Relaxed structures from a DFT study of the intrinsic stacking fault on (111) in a random zinc-blende InP0.5As0.5 alloy

They can include metastable forms and reference structures, such as a clean host or a free molecule. Learned potentials proposed many of the starting structures, and made any amorphous part.

The alloy (36 As, 72 In and 36 P atoms), relaxed in r2SCAN:
144
Lattice="12.7431 -7.3572 0 0 14.7145 0 -2.1239 1.2262 20.8283" pbc="T T T"
In 2.131 -1.229 0.44
In 6.328 -1.183 0.421
In 10.658 -1.185 0.441
In 4.225 2.456 0.395
In 8.46 2.488 0.419
In 2.056 6.082 0.413
In 6.358 6.079 0.404
In 8.501 -4.885 0.518
In 0.063 2.423 0.477
In 10.703 6.156 0.49
In 0.04 9.766 0.494
In 4.194 9.822 0.46
As 4.204 2.448 3.039
As 6.383 6.155 3.04
P 4.231 9.823 3.033
P 2.094 13.47 3.023
P 8.523 -4.914 3.081
As 6.365 -1.244 3.054
As 10.637 -1.226 3.082
P -0.002 2.418 3.067
As 8.523 2.478 3.065
As 2.082 6.133 3.056
P 10.675 6.139 3.063
P 0.013 9.824 3.074
In 10.641 -3.726 3.93
In 0.021 -0.009 3.922
In 4.183 -0.046 3.885
In 6.354 3.684 3.934
In 10.683 3.725 3.945
In 4.228 7.406 3.891
In 8.571 7.363 3.871
In 2.128 11.043 3.868
In 6.373 10.966 3.869
In 8.494 0.007 3.977
In 2.056 3.662 3.972
In -0.005 7.428 3.995
As 6.392 -3.676 6.5
P 10.656 -3.663 6.502
As 4.222 0.014 6.511
P 8.546 0.006 6.539
P 2.08 3.684 6.539
P 10.647 3.678 6.526
As 4.208 7.345 6.529
As 8.547 7.348 6.506
As 2.086 11.034 6.509
P -0.009 14.718 6.5
As 6.375 3.665 6.559
P -0.022 7.355 6.559
In 8.56 -2.434 7.343
In 10.677 -6.078 7.36
In 6.423 1.168 7.38
In 10.639 1.249 7.385
In 2.056 1.253 7.359
In -0.009 4.916 7.385
In 4.191 4.861 7.422
In 8.555 4.874 7.413
In 2.056 8.568 7.439
In 6.384 8.562 7.381
In -0.04 12.305 7.41
In 4.236 12.259 7.394
As 10.644 -6.131 9.999
As 8.522 -2.433 9.985
As 2.092 1.239 9.989
As 6.394 1.235 10.012
P 10.658 1.251 9.957
P 0.009 4.931 9.962
P 4.231 4.917 9.99
P 8.516 4.882 9.98
As 6.369 8.544 10.005
P 2.08 8.568 10.005
P -0.008 12.235 9.986
As 4.227 12.255 10.023
In 10.681 -1.168 10.814
In 4.234 2.501 10.839
In 8.576 2.464 10.828
In 6.383 6.049 10.841
In 2.113 6.129 10.813
In 10.627 6.073 10.821
In 4.19 9.757 10.841
In 8.496 -4.904 10.899
In 6.375 -1.227 10.939
In 0 2.538 10.905
In -0.005 9.809 10.856
In 2.056 13.475 10.887
As 10.62 -1.226 13.449
P 6.387 6.135 13.41
P -0.008 9.815 13.439
P 8.489 -4.895 13.462
P 2.111 -1.22 13.452
P 6.361 -1.239 13.506
As 4.223 2.444 13.474
P 0.003 2.459 13.471
As 8.519 2.454 13.464
As 2.103 6.123 13.456
As 10.63 6.125 13.453
As 4.244 9.82 13.468
In 6.411 -3.661 14.338
In 10.622 -3.733 14.289
In 4.234 -0.057 14.334
In 0.037 0.031 14.297
In 6.372 3.734 14.292
In 4.291 7.32 14.289
In 8.464 7.385 14.27
In 2.062 11.066 14.28
In 8.454 -0.025 14.355
In 2.072 3.66 14.396
In 10.674 3.657 14.383
In -0.008 7.415 14.367
P 6.378 -3.651 16.907
As 10.621 -3.66 16.921
As 0.019 -0.003 16.942
P 4.242 -0.007 16.907
P 8.506 -0.006 16.922
As 6.373 3.667 16.916
As 4.248 7.347 16.921
P -0.036 7.357 16.935
As 8.504 7.367 16.907
As 2.101 11.052 16.91
P 10.642 3.642 16.951
P 2.113 3.672 16.967
In 6.375 1.164 17.719
In 4.279 -2.434 17.752
In 8.459 -2.425 17.773
In 2.171 1.238 17.826
In 10.603 1.215 17.807
In 0.028 4.931 17.809
In 4.216 4.874 17.827
In 8.546 4.876 17.776
In 2.067 8.565 17.752
In 6.377 8.648 17.791
In 10.631 -6.114 17.86
In -0.044 12.237 17.868
As 8.53 -2.453 20.418
P -2.082 1.233 20.436
P 2.1 1.24 20.401
As 6.368 1.237 20.36
P 10.625 1.234 20.388
P -0.004 4.891 20.388
P 4.215 4.882 20.396
As 8.534 4.908 20.416
As 2.081 8.567 20.39
As 6.399 8.584 20.428
P -0.025 12.268 20.444
As 4.232 12.267 20.397

The alloy (36 As, 72 In and 36 P atoms), relaxed in r2SCAN:
144
Lattice="12.7431 -7.3572 0 0 14.7145 0 0 -2.4524 20.828" pbc="T T T"
In 6.311 -1.179 0.427
In 10.665 -1.187 0.438
In 0.065 2.428 0.407
In 4.224 2.451 0.404
In 8.453 2.489 0.393
In 8.497 -4.879 0.451
In 2.137 -1.229 0.469
In 2.062 6.081 0.484
In 6.359 6.076 0.467
In 10.703 6.164 0.482
In 0.058 9.764 0.483
In 4.188 9.826 0.468
As 8.501 2.491 3.031
P 6.36 6.131 3.039
P 4.205 9.793 3.042
As 8.494 -4.925 3.078
P 2.115 -1.259 3.062
As 6.323 -1.225 3.062
As 10.659 -1.2 3.08
As 0.021 2.439 3.057
As 4.215 2.463 3.051
P 2.113 6.145 3.066
P 10.662 6.121 3.054
P 0.052 9.8 3.059
In 4.243 7.353 3.848
In 6.303 -3.725 3.887
In 0.021 -0.048 3.936
In 8.482 0.016 3.922
In 6.353 3.726 3.917
In 10.698 3.686 3.857
In 8.509 7.275 3.862
In 2.131 11.028 3.924
In 10.632 -3.678 3.976
In 4.171 -0.01 3.971
In 2.114 3.746 3.979
In 0.062 7.402 3.977
As 6.346 -3.666 6.512
P 10.676 -3.675 6.539
P 0.035 0.015 6.506
P 4.199 0.007 6.539
P 2.1 3.675 6.548
As 6.332 3.665 6.548
As 10.673 3.669 6.495
P 0.028 7.357 6.549
As 4.208 7.351 6.496
As 8.521 7.353 6.494
P 2.109 11.04 6.501
As 8.502 -0.011 6.55
In 10.683 -6.114 7.345
In 8.55 -2.509 7.372
In 4.177 -2.425 7.355
In 2.112 1.24 7.386
In 6.315 1.177 7.423
In 10.676 1.2 7.416
In 0.023 4.923 7.391
In 4.174 4.89 7.437
In 8.514 4.881 7.385
In 2.09 8.627 7.413
In 6.36 8.575 7.382
In 0.053 12.315 7.365
As 10.644 -6.109 9.987
As 4.214 -2.437 9.987
As 8.517 -2.44 10.005
P 6.353 1.239 9.991
P 10.636 1.21 9.982
P 2.13 1.256 9.962
P 0.037 4.931 9.962
P 4.2 4.892 10.003
As 8.493 4.868 10.009
P 2.116 8.559 9.988
As 6.35 8.579 10.013
As 0.021 12.265 10.003
In 6.357 -1.176 10.838
In 10.697 -1.21 10.826
In 8.504 2.373 10.845
In 0.06 2.512 10.819
In 4.235 2.452 10.81
In 6.311 6.082 10.835
In 0.007 9.753 10.822
In 8.496 -4.903 10.936
In 2.123 -1.138 10.902
In 2.117 6.133 10.857
In 10.619 6.136 10.904
In 4.182 9.797 10.887
P 8.51 2.453 13.415
P 2.116 6.134 13.44
P 8.487 -4.919 13.504
P 2.131 -1.223 13.468
As 6.35 -1.237 13.472
As 10.643 -1.223 13.463
As 0.004 2.449 13.454
As 4.228 2.44 13.453
As 6.369 6.139 13.463
P 10.616 6.139 13.466
As 0.013 9.798 13.454
P 4.24 9.809 13.452
In 6.36 -3.737 14.332
In 0.01 -0.058 14.294
In 8.495 0.054 14.3
In 6.412 3.641 14.286
In 10.589 3.704 14.269
In 4.187 7.38 14.283
In 8.534 7.372 14.337
In 2.165 11.063 14.289
In 10.579 -3.702 14.35
In 4.198 -0.021 14.396
In 2.12 3.736 14.367
In 0.056 7.331 14.388
P 6.364 -3.681 16.903
P 10.632 -3.673 16.916
As 0.01 0.019 16.925
As 8.494 -0.009 16.926
P 2.094 3.684 16.935
As 6.364 3.671 16.919
As 10.626 3.687 16.907
As 4.222 7.364 16.914
P 8.495 7.383 16.905
As 2.146 11.033 16.932
P 4.239 -0.004 16.967
P 0.025 7.318 16.957
In 10.581 -6.096 17.745
In 8.497 -2.516 17.723
In 6.394 8.607 17.743
In 12.736 -2.469 17.816
In 4.291 -2.438 17.823
In 6.336 1.204 17.833
In 10.673 1.197 17.779
In 2.16 1.263 17.812
In 4.191 4.883 17.78
In 8.493 4.962 17.788
In 2.083 8.563 17.865
In 0.016 12.271 17.853
As 10.653 -6.121 20.381
As 8.488 -2.45 20.365
P 4.214 -2.435 20.4
P 2.134 1.231 20.39
P 6.33 1.214 20.403
As 10.665 1.228 20.419
P 0.023 4.904 20.401
As 4.207 4.882 20.426
As 8.511 4.892 20.426
P 2.104 8.6 20.441
As 6.339 8.598 20.385
P 0.051 12.258 20.427

The alloy (36 As, 72 In and 36 P atoms), relaxed in r2SCAN:
144
Lattice="12.7431 -7.3572 0 0 14.7145 0 2.1239 1.2262 20.8281" pbc="T T T"
In 10.667 -1.184 0.417
In 0.074 2.423 0.45
In 8.445 2.494 0.404
In 2.067 6.084 0.425
In 6.347 6.079 0.425
In 10.692 6.165 0.409
In 0.055 9.768 0.43
In 2.147 13.48 0.45
In 6.316 -1.188 0.486
In 4.236 2.448 0.482
In 4.187 9.822 0.489
In 8.488 9.826 0.507
P 12.784 -4.923 3.031
As 8.448 2.456 3.045
As 10.643 6.169 3.043
P 2.17 13.489 3.036
P 6.328 -1.235 3.055
As 10.627 -1.241 3.051
P 4.231 2.421 3.071
As 12.788 2.458 3.074
As 2.123 6.113 3.07
As 6.342 6.135 3.066
P 4.244 9.838 3.07
P 8.484 9.828 3.068
In 10.646 -3.75 3.857
In 4.246 -0.007 3.925
In 8.437 -0.042 3.876
In 2.132 3.624 3.939
In 10.613 3.686 3.911
In 8.485 7.407 3.908
In 12.829 7.37 3.872
In 6.365 11.044 3.871
In 12.746 -0.004 4.002
In 6.296 3.662 3.975
In 4.231 7.428 3.961
In 2.182 11.089 3.961
As 10.651 -3.678 6.49
P 4.23 0.004 6.502
As 8.474 0.014 6.504
P 2.156 3.692 6.508
P 6.324 3.683 6.541
As 10.628 3.666 6.542
As 8.459 7.345 6.542
P 4.22 7.355 6.535
As 12.8 7.351 6.506
P 2.149 11.04 6.537
As 6.33 11.034 6.512
P 12.796 0.003 6.558
In 8.489 -2.458 7.381
In 12.807 -2.437 7.357
In 6.303 1.249 7.351
In 10.67 1.173 7.379
In 2.179 1.281 7.374
In 4.235 4.92 7.379
In 8.442 4.855 7.418
In 12.799 4.877 7.416
In 2.148 8.606 7.387
In 6.296 8.564 7.431
In 10.637 8.564 7.383
In 4.207 12.307 7.416
As 8.473 -2.46 10.013
As 12.766 -2.434 9.996
As 2.143 1.227 10.01
As 6.335 1.238 9.983
As 10.637 1.237 10.01
P 4.251 4.933 9.957
P 8.476 4.914 9.987
P 12.759 4.884 9.982
As 10.615 8.544 10.007
P 2.16 8.608 9.959
P 6.322 8.566 9.998
P 4.236 12.235 9.99
In 8.476 2.5 10.838
In 12.82 2.464 10.828
In 10.627 6.049 10.843
In 6.358 6.127 10.806
In 2.183 6.19 10.818
In 8.433 9.756 10.833
In 2.129 13.429 10.826
In 12.74 -4.903 10.91
In 6.304 -1.24 10.884
In 10.616 -1.226 10.938
In 4.246 2.54 10.901
In 4.241 9.807 10.857
P 6.366 -1.221 13.449
As 6.355 6.118 13.449
P 10.638 6.133 13.413
P 4.246 9.813 13.44
P 12.741 -4.892 13.471
P 10.608 -1.236 13.505
As 8.472 2.442 13.472
P 4.256 2.461 13.468
As 12.769 2.455 13.465
As 2.128 6.134 13.454
As 8.497 9.818 13.461
As 2.141 13.484 13.458
In 10.658 -3.657 14.337
In 8.482 -0.056 14.338
In 4.294 0.033 14.293
In 2.134 3.627 14.294
In 10.618 3.732 14.295
In 8.539 7.318 14.284
In 12.714 7.386 14.273
In 6.318 11.065 14.276
In 12.7 -0.024 14.356
In 6.323 3.659 14.397
In 4.248 7.411 14.367
In 2.185 11.013 14.381
P 10.616 -3.644 16.906
As 4.28 0.002 16.938
P 8.486 -0.005 16.913
P 12.747 -0.005 16.923
As 2.134 3.703 16.927
As 10.608 3.662 16.92
As 8.486 7.342 16.915
P 4.22 7.351 16.936
As 12.749 7.37 16.909
P 2.15 10.998 16.947
As 6.355 11.051 16.905
P 6.361 3.667 16.968
In 10.615 1.16 17.735
In 8.521 -2.426 17.765
In 12.705 -2.428 17.768
In 2.147 1.242 17.848
In 6.425 1.243 17.848
In 4.29 4.928 17.827
In 8.452 4.874 17.837
In 12.788 4.871 17.757
In 2.113 8.564 17.791
In 6.315 8.569 17.757
In 10.609 8.65 17.774
In 4.213 12.241 17.852
As 12.774 -2.461 20.41
As 8.466 -2.438 20.414
P 2.185 1.229 20.421
P 6.358 1.249 20.429
As 10.599 1.228 20.379
P 4.272 4.888 20.41
P 8.443 4.885 20.409
As 12.774 4.898 20.391
P 2.143 8.581 20.369
As 6.33 8.577 20.397
As 10.62 8.587 20.407
P 4.24 12.276 20.426

The alloy (36 As, 72 In and 36 P atoms), relaxed in r2SCAN:
144
Lattice="12.7431 -7.3572 0 0 14.7145 0 0 -2.4524 20.828" pbc="T T T"
In 8.507 -2.458 0.438
In 2.13 1.242 0.448
In 6.32 1.229 0.402
In 10.677 1.182 0.398
In 4.233 4.846 0.403
In 0.077 4.935 0.405
In 8.44 4.853 0.378
In 10.69 -6.153 0.492
In 4.183 -2.409 0.455
In 2.068 8.625 0.47
In 6.349 8.588 0.47
In 0.045 12.308 0.482
P 4.193 -2.447 3.039
P 2.114 1.207 3.041
As 6.336 1.202 3.041
As 10.671 1.222 3.037
As 4.229 4.905 3.04
As 8.499 4.926 3.016
P 6.347 8.601 3.035
P 10.647 -6.14 3.064
As 8.493 -2.489 3.065
As 0.035 4.903 3.057
P 2.117 8.625 3.051
P 0.039 12.3 3.056
In 6.289 -3.688 3.857
In 10.646 -3.728 3.948
In 0.012 0.007 3.92
In 4.183 -0.035 3.94
In 8.509 -0.001 3.918
In 6.371 3.679 3.933
In 10.682 3.721 3.868
In 4.23 7.41 3.869
In 8.485 7.427 3.855
In 2.11 11.045 3.921
In 2.136 3.605 3.971
In 0.073 7.377 3.988
As 6.343 -3.66 6.495
P 10.679 -3.684 6.522
P 0.034 0.027 6.501
P 4.204 0 6.522
P 2.105 3.645 6.547
As 10.667 3.676 6.508
As 4.202 7.358 6.517
As 8.513 7.384 6.496
P 2.103 11.041 6.505
As 8.509 -0.012 6.553
As 6.337 3.655 6.565
P 0.028 7.35 6.563
In 10.684 -6.109 7.358
In 8.554 -2.515 7.359
In 4.176 -2.427 7.35
In 2.12 1.221 7.397
In 6.318 1.165 7.427
In 10.677 1.202 7.422
In 0.028 4.907 7.379
In 4.171 4.882 7.427
In 8.51 4.901 7.376
In 2.083 8.63 7.425
In 6.352 8.591 7.395
In 0.051 12.325 7.359
As 10.646 -6.11 9.997
As 4.215 -2.441 9.983
As 8.52 -2.446 9.994
P 2.134 1.245 9.97
P 6.355 1.231 9.993
P 10.637 1.207 9.987
P 0.04 4.921 9.952
P 4.198 4.887 9.996
As 8.49 4.874 10.003
P 2.112 8.558 9.998
As 6.346 8.582 10.024
As 0.02 12.266 9.999
In 6.36 -1.185 10.835
In 10.7 -1.218 10.819
In 4.239 2.449 10.81
In 8.503 2.377 10.84
In 0.065 2.507 10.822
In 6.307 6.081 10.834
In 0.004 9.757 10.827
In 8.497 -4.902 10.938
In 2.124 -1.147 10.907
In 2.116 6.127 10.855
In 10.617 6.133 10.906
In 4.177 9.799 10.894
P 8.511 2.46 13.412
P 2.118 6.134 13.438
P 8.486 -4.912 13.505
P 2.129 -1.222 13.471
As 6.353 -1.237 13.469
As 10.646 -1.224 13.457
As 4.233 2.443 13.453
As 0.007 2.453 13.457
As 6.367 6.143 13.463
P 10.614 6.144 13.468
As 0.011 9.807 13.459
P 4.236 9.817 13.459
In 6.358 -3.733 14.336
In 0.008 -0.056 14.293
In 8.499 0.056 14.29
In 6.414 3.646 14.291
In 10.587 3.71 14.276
In 4.186 7.387 14.282
In 8.532 7.379 14.334
In 2.161 11.067 14.303
In 10.581 -3.701 14.354
In 4.2 -0.022 14.389
In 2.125 3.734 14.368
In 0.058 7.335 14.379
P 6.362 -3.682 16.909
P 10.635 -3.683 16.92
As 0.009 0.014 16.925
As 8.498 -0.018 16.915
P 2.102 3.671 16.937
As 6.366 3.666 16.925
As 10.62 3.69 16.914
P 0.026 7.315 16.947
As 4.22 7.37 16.914
P 8.492 7.392 16.903
As 2.138 11.035 16.948
P 4.241 -0.016 16.959
In 8.501 -2.521 17.719
In 6.391 8.61 17.748
In 10.584 -6.106 17.752
In 4.29 -2.442 17.829
In 2.165 1.244 17.806
In 6.338 1.189 17.816
In 10.673 1.194 17.763
In 0 4.884 17.795
In 4.193 4.889 17.768
In 8.488 4.977 17.782
In 2.076 8.562 17.864
In 0.007 12.276 17.866
As 10.661 -6.135 20.385
P 4.218 -2.44 20.401
As 8.488 -2.448 20.353
P 2.135 1.205 20.377
P 6.333 1.196 20.376
As 10.66 1.228 20.392
P 0.035 4.9 20.368
As 4.204 4.897 20.403
As 8.51 4.916 20.412
P 2.102 8.599 20.433
As 6.335 8.606 20.387
P 0.037 12.269 20.437

The alloy (36 As, 72 In and 36 P atoms), relaxed in r2SCAN:
144
Lattice="12.7431 -7.3572 0 0 14.7145 0 2.1239 1.2262 20.8282" pbc="T T T"
In 8.494 -2.459 0.422
In 2.133 1.243 0.436
In 6.316 1.237 0.415
In 10.679 1.181 0.397
In 8.437 4.85 0.388
In 0.081 4.935 0.388
In 4.241 4.852 0.422
In 12.788 4.939 0.47
In 2.079 8.623 0.486
In 6.344 8.585 0.49
In 10.679 8.552 0.471
In 4.183 12.303 0.454
As 8.471 -2.49 3.045
As 12.782 -2.455 3.033
P 2.118 1.208 3.026
As 10.673 1.226 3.036
As 8.495 4.923 3.029
P 12.785 4.923 3.042
P 10.631 8.558 3.039
P 4.193 12.262 3.038
As 6.329 1.219 3.058
As 4.248 4.916 3.065
P 2.138 8.627 3.071
P 6.341 8.599 3.059
In 10.635 -3.734 3.872
In 4.178 -0.044 3.935
In 8.507 -0.004 3.895
In 2.142 3.608 3.949
In 10.681 3.726 3.88
In 4.238 7.411 3.942
In 8.477 7.421 3.877
In 12.751 7.354 3.859
In 6.282 11.025 3.881
In 2.115 11.052 3.939
In 12.825 0.019 3.966
In 6.38 3.687 3.994
As 10.646 -3.671 6.508
P 4.216 -0.002 6.515
As 8.487 0.023 6.523
P 12.813 0.003 6.536
P 2.159 3.688 6.522
As 10.64 3.672 6.523
P 4.223 7.349 6.526
As 8.456 7.349 6.524
As 12.783 7.349 6.502
P 2.135 11.03 6.528
As 6.312 11.034 6.525
P 6.344 3.688 6.56
In 6.301 1.248 7.346
In 8.48 -2.455 7.383
In 12.811 -2.432 7.355
In 10.693 1.18 7.37
In 2.165 1.276 7.376
In 4.243 4.918 7.38
In 8.462 4.864 7.42
In 12.797 4.878 7.422
In 2.154 8.602 7.386
In 6.295 8.561 7.43
In 10.628 8.566 7.386
In 4.187 12.301 7.422
As 8.47 -2.456 10.015
As 12.77 -2.428 9.995
As 2.139 1.226 10.011
As 6.337 1.237 9.98
As 10.649 1.241 10.002
P 4.257 4.932 9.959
P 8.487 4.918 9.988
P 12.761 4.886 9.987
As 10.613 8.547 10.01
P 2.166 8.606 9.957
P 6.325 8.564 9.997
P 4.23 12.234 9.996
In 8.483 2.499 10.827
In 12.828 2.465 10.828
In 6.364 6.126 10.806
In 2.189 6.189 10.821
In 8.431 9.759 10.834
In 2.127 13.431 10.835
In 12.738 -4.899 10.908
In 6.299 -1.24 10.887
In 10.618 -1.222 10.934
In 4.246 2.537 10.898
In 10.631 6.053 10.851
In 4.243 9.805 10.858
As 6.354 6.116 13.449
P 10.634 6.135 13.419
P 4.241 9.81 13.44
P 12.736 -4.893 13.469
P 6.358 -1.223 13.453
P 10.608 -1.236 13.502
As 8.474 2.439 13.463
P 4.252 2.455 13.465
As 12.769 2.453 13.464
As 2.129 6.129 13.456
As 8.489 9.818 13.463
As 2.132 13.482 13.465
In 10.653 -3.658 14.334
In 8.48 -0.057 14.332
In 4.286 0.03 14.3
In 2.132 3.621 14.294
In 10.619 3.73 14.292
In 8.534 7.321 14.289
In 12.709 7.388 14.28
In 6.309 11.062 14.28
In 12.703 -0.025 14.355
In 6.323 3.653 14.387
In 4.248 7.41 14.368
In 2.182 11.011 14.384
P 10.617 -3.642 16.903
As 4.267 0.002 16.946
P 8.49 -0.002 16.906
P 12.761 -0.001 16.923
As 2.138 3.697 16.926
As 10.62 3.664 16.916
As 8.488 7.346 16.923
P 4.228 7.353 16.937
As 12.744 7.375 16.917
As 6.345 11.05 16.911
P 6.369 3.663 16.958
P 2.15 10.999 16.951
In 8.515 -2.427 17.745
In 10.625 1.161 17.722
In 12.711 -2.426 17.751
In 6.42 1.238 17.83
In 4.297 4.927 17.806
In 8.461 4.871 17.819
In 12.794 4.877 17.761
In 2.127 8.568 17.797
In 6.318 8.571 17.77
In 10.607 8.656 17.781
In 2.135 1.242 17.865
In 4.203 12.243 17.862
As 12.781 -2.457 20.382
As 8.452 -2.44 20.382
P 2.162 1.228 20.435
P 6.348 1.236 20.402
As 10.607 1.235 20.356
P 4.271 4.887 20.377
P 8.455 4.876 20.38
As 12.776 4.905 20.39
P 2.165 8.584 20.371
As 6.33 8.574 20.407
As 10.619 8.589 20.411
P 4.23 12.271 20.432

The alloy (36 As, 72 In and 36 P atoms), relaxed in r2SCAN:
144
Lattice="12.7431 -7.3572 0 0 14.7145 0 -2.1239 1.2262 20.8285" pbc="T T T"
In 8.507 -2.452 0.447
In 4.188 -2.417 0.424
In 2.12 1.244 0.438
In 6.334 1.229 0.401
In 10.674 1.189 0.425
In 4.235 4.844 0.401
In 8.449 4.85 0.387
In 0.075 4.934 0.401
In 10.687 -6.153 0.494
In 2.069 8.617 0.459
In 6.35 8.586 0.476
In 0.03 12.305 0.483
P 2.095 1.208 3.029
As 6.359 1.203 3.039
As 0.031 4.901 3.05
As 4.234 4.903 3.039
As 8.517 4.921 3.028
P 2.116 8.615 3.037
P 6.349 8.598 3.043
P 4.198 12.252 2.999
P 10.644 -6.139 3.066
As 8.489 -2.477 3.077
As 10.667 1.238 3.073
P 0.016 12.294 3.058
In 10.642 -3.726 3.945
In 4.182 -0.043 3.855
In 6.382 3.683 3.929
In 4.227 7.409 3.872
In 8.488 7.421 3.862
In 2.107 11.045 3.865
In 6.287 11.027 3.859
In 0.001 14.712 3.925
In 8.517 0.001 3.974
In 2.135 3.608 3.962
In 10.679 3.727 3.958
In 0.074 7.372 3.984
As 6.375 -3.662 6.499
P 10.656 -3.659 6.519
As 4.225 0.011 6.493
P 8.554 0.007 6.541
P 2.096 3.67 6.537
P 10.645 3.681 6.541
As 4.206 7.34 6.52
As 8.531 7.362 6.504
As 2.081 11.031 6.514
P -0.016 14.721 6.508
As 6.386 3.663 6.56
P -0.006 7.341 6.555
In 8.552 -2.432 7.343
In 10.667 -6.076 7.363
In 2.061 1.243 7.358
In 6.425 1.164 7.374
In 10.652 1.244 7.377
In 0.005 4.905 7.384
In 4.2 4.857 7.421
In 8.554 4.885 7.416
In 2.061 8.564 7.441
In 6.369 8.573 7.381
In -0.041 12.307 7.416
In 4.224 12.266 7.403
As 10.638 -6.131 10.002
As 8.518 -2.431 9.987
As 2.092 1.236 9.989
As 6.393 1.235 10.006
P 10.662 1.247 9.951
P 0.013 4.927 9.961
P 4.233 4.918 9.988
P 8.514 4.888 9.983
As 6.362 8.55 10.006
P 2.08 8.567 10.006
P -0.011 12.236 9.992
As 4.22 12.261 10.03
In 10.683 -1.171 10.811
In 4.234 2.501 10.835
In 8.578 2.464 10.817
In 2.115 6.128 10.813
In 6.381 6.054 10.843
In 10.626 6.075 10.828
In 4.185 9.761 10.845
In 8.492 -4.902 10.9
In 6.373 -1.225 10.941
In -0.001 2.534 10.901
In -0.005 9.807 10.856
In 2.051 13.476 10.899
As 10.628 -1.23 13.448
P 6.39 6.134 13.413
P -0.003 9.811 13.438
P 8.492 -4.895 13.463
P 6.364 -1.237 13.507
As 4.23 2.44 13.469
P 0.007 2.455 13.468
As 8.524 2.451 13.455
As 2.11 6.118 13.455
As 10.633 6.124 13.46
As 4.245 9.819 13.471
P 2.113 13.493 13.462
In 6.412 -3.661 14.335
In 10.628 -3.736 14.291
In 4.236 -0.056 14.337
In 0.039 0.031 14.304
In 8.46 -0.026 14.35
In 6.377 3.731 14.29
In 4.293 7.32 14.292
In 8.465 7.386 14.274
In 2.063 11.063 14.288
In 2.077 3.654 14.39
In 10.679 3.653 14.378
In 0 7.411 14.367
As 10.625 -3.661 16.923
P 6.37 -3.645 16.904
As 0.013 0.005 16.949
P 4.239 0.001 16.911
P 8.511 -0.004 16.917
P 10.641 3.638 16.945
As 6.37 3.663 16.915
As 4.241 7.347 16.925
P -0.027 7.355 16.937
As 8.493 7.371 16.913
As 2.092 11.054 16.919
P 2.116 3.667 16.96
In 4.271 -2.426 17.745
In 6.38 1.159 17.718
In 8.458 -2.425 17.755
In 2.166 1.242 17.832
In 10.613 1.21 17.799
In 0.039 4.927 17.802
In 4.213 4.872 17.82
In 8.545 4.873 17.758
In 2.068 8.571 17.765
In 6.362 8.656 17.787
In 10.622 -6.115 17.864
In -0.055 12.245 17.863
P 10.65 -6.127 20.434
As 8.533 -2.457 20.389
As 4.223 -2.435 20.381
P 2.098 1.243 20.404
As 6.374 1.231 20.354
P 10.644 1.224 20.374
P 0.011 4.886 20.373
P 4.215 4.875 20.381
As 8.533 4.901 20.388
As 2.084 8.573 20.4
As 6.386 8.59 20.417
P -0.031 12.276 20.432
